Relaxed structures: Fm-3m Ir(110) on Fm-3m HfN(100)

6 cells of Ir(110) on 6 of HfN(100), with [1-1-1] along [011]; the film is strained by +2.0% and −3.8% in the plane and +0.7% along its normal. The learned potential PET-MAD placed the film on the substrate, for up to three pairs of terminations. DFT then relaxed up to 6 Å on each side of the interface, with the rest of the substrate held and the rest of the film rigid, and the same atoms of each slab alone.

The interface (Hf36Ir54N36), relaxed in r2SCAN+rVV10:
126
Lattice="6.3839 0 0 0 9.5759 0 0 0 38.4" pbc="T T F"
N 0.007 0 6.817
N 3.199 0 6.817
N 0.007 3.192 6.817
N 3.199 3.192 6.817
N 0.007 6.384 6.817
N 3.199 6.384 6.817
Hf 1.601 1.596 7.018
Hf 4.793 1.596 7.018
Hf 1.601 4.788 7.018
Hf 4.793 4.788 7.018
Hf 1.601 7.98 7.018
Hf 4.793 7.98 7.018
N 1.6 1.595 9.156
N 4.792 1.595 9.156
Hf 0.002 3.191 9.178
Hf 3.194 3.191 9.178
N 1.6 4.787 9.156
N 4.792 4.787 9.156
Hf 0.002 6.383 9.178
Hf 3.194 6.383 9.178
N 1.6 7.979 9.156
N 4.792 7.979 9.156
Hf 0.002 9.575 9.178
Hf 3.194 9.575 9.178
N 0 0 11.429
N 3.192 0 11.429
Hf 1.596 1.596 11.429
Hf 4.788 1.596 11.429
N 0 3.192 11.429
N 3.192 3.192 11.429
Hf 1.596 4.788 11.429
Hf 4.788 4.788 11.429
N 0 6.384 11.429
N 3.192 6.384 11.429
Hf 1.596 7.98 11.429
Hf 4.788 7.98 11.429
Hf 3.189 0.008 13.666
Hf 6.382 0.009 13.681
N 1.597 1.599 13.699
N 4.779 1.598 13.699
Hf 3.187 3.19 13.695
Hf 6.377 3.193 13.698
N 1.587 4.789 13.726
N 4.782 4.792 13.706
Hf 3.185 6.381 13.688
Hf 6.376 6.38 13.668
N 1.591 7.983 13.698
N 4.781 7.98 13.686
N 6.375 6.394 15.871
N 3.188 9.575 15.89
Hf 1.609 1.58 16.004
Hf 4.774 1.575 16.022
N 3.196 3.196 16.016
N 6.364 3.194 16.036
Hf 1.561 4.797 16.035
Hf 4.788 4.805 16.029
N 3.163 6.397 15.982
Hf 1.573 7.997 16.013
Hf 4.787 7.989 16.027
N 6.38 9.572 16.002
N 4.825 1.533 18.129
N 1.601 1.654 18.119
N 4.722 4.858 18.134
N 4.743 7.945 18.077
N 1.644 8.085 18.119
N 1.566 4.762 18.151
Hf 3.048 6.459 18.348
Hf 0.032 3.167 18.434
Hf 3.235 3.162 18.509
Hf 0.054 9.501 18.494
Hf 3.269 9.536 19.072
Hf 5.954 6.372 19.3
Ir 1.693 4.794 20.27
Ir 1.247 0.68 20.88
Ir 3.379 2.265 20.936
Ir 5.611 3.759 20.857
Ir 3.418 6.979 20.867
Ir 5.551 8.601 20.89
Ir 5.619 6.164 22.016
Ir 3.412 9.4 22.044
Ir 5.506 1.451 22.224
Ir 1.277 3.01 22.241
Ir 3.448 4.655 22.201
Ir 1.299 7.865 22.201
Ir 1.287 5.475 23.521
Ir 1.299 0.629 23.578
Ir 3.418 2.272 23.64
Ir 5.564 3.873 23.594
Ir 3.44 7.029 23.568
Ir 5.539 8.638 23.583
Ir 5.552 1.441 24.938
Ir 1.29 3.041 24.93
Ir 3.418 4.658 24.914
Ir 5.556 6.241 24.939
Ir 1.303 7.822 24.91
Ir 3.423 9.424 24.94
Ir 1.296 0.652 26.304
Ir 3.424 2.248 26.304
Ir 5.552 3.844 26.304
Ir 1.296 5.44 26.304
Ir 3.424 7.036 26.304
Ir 5.552 8.632 26.304
Ir 5.552 1.449 27.628
Ir 1.296 3.045 27.628
Ir 3.424 4.641 27.628
Ir 5.552 6.237 27.628
Ir 1.296 7.833 27.628
Ir 3.424 9.429 27.628
Ir 1.298 0.653 29.013
Ir 3.426 2.249 29.013
Ir 5.554 3.845 29.013
Ir 1.298 5.441 29.013
Ir 3.426 7.037 29.013
Ir 5.554 8.633 29.013
Ir 5.555 1.448 30.413
Ir 1.299 3.044 30.413
Ir 3.427 4.64 30.413
Ir 5.555 6.236 30.413
Ir 1.299 7.832 30.413
Ir 3.427 9.428 30.413
Ir 1.298 0.647 31.628
Ir 3.426 2.243 31.628
Ir 5.554 3.839 31.628
Ir 1.298 5.434 31.628
Ir 3.426 7.03 31.628
Ir 5.554 8.627 31.628

The strained slab of Fm-3m Ir(110) alone (Ir54), relaxed in r2SCAN+rVV10:
54
Lattice="6.3839 0 0 0 9.5759 0 0 0 24" pbc="T T F"
Ir 1.227 0.686 6.669
Ir 3.355 2.282 6.669
Ir 5.483 3.878 6.669
Ir 1.227 5.474 6.669
Ir 3.355 7.07 6.669
Ir 5.483 8.666 6.669
Ir 5.482 1.483 7.883
Ir 1.226 3.079 7.883
Ir 3.354 4.675 7.883
Ir 5.482 6.271 7.883
Ir 1.226 7.867 7.883
Ir 3.354 9.463 7.883
Ir 1.225 0.686 9.291
Ir 3.353 2.282 9.291
Ir 5.481 3.878 9.291
Ir 1.225 5.473 9.291
Ir 3.353 7.07 9.291
Ir 5.481 8.665 9.291
Ir 5.481 1.484 10.658
Ir 1.224 3.08 10.659
Ir 3.353 4.676 10.659
Ir 5.481 6.272 10.659
Ir 1.225 7.868 10.658
Ir 3.353 9.464 10.659
Ir 1.224 0.686 12.008
Ir 3.352 2.282 12.008
Ir 5.48 3.878 12.008
Ir 1.224 5.474 12.008
Ir 3.352 7.07 12.008
Ir 5.48 8.666 12.008
Ir 5.48 1.483 13.332
Ir 1.224 3.079 13.332
Ir 3.352 4.675 13.332
Ir 5.48 6.271 13.332
Ir 1.224 7.867 13.332
Ir 3.352 9.463 13.332
Ir 1.225 0.687 14.717
Ir 3.353 2.283 14.717
Ir 5.481 3.879 14.717
Ir 1.225 5.475 14.717
Ir 3.353 7.071 14.717
Ir 5.481 8.667 14.717
Ir 5.483 1.482 16.117
Ir 1.227 3.078 16.117
Ir 3.355 4.674 16.117
Ir 5.483 6.27 16.117
Ir 1.227 7.866 16.117
Ir 3.355 9.462 16.117
Ir 1.226 0.681 17.332
Ir 3.354 2.277 17.332
Ir 5.482 3.873 17.332
Ir 1.226 5.469 17.332
Ir 3.354 7.064 17.332
Ir 5.482 8.661 17.332
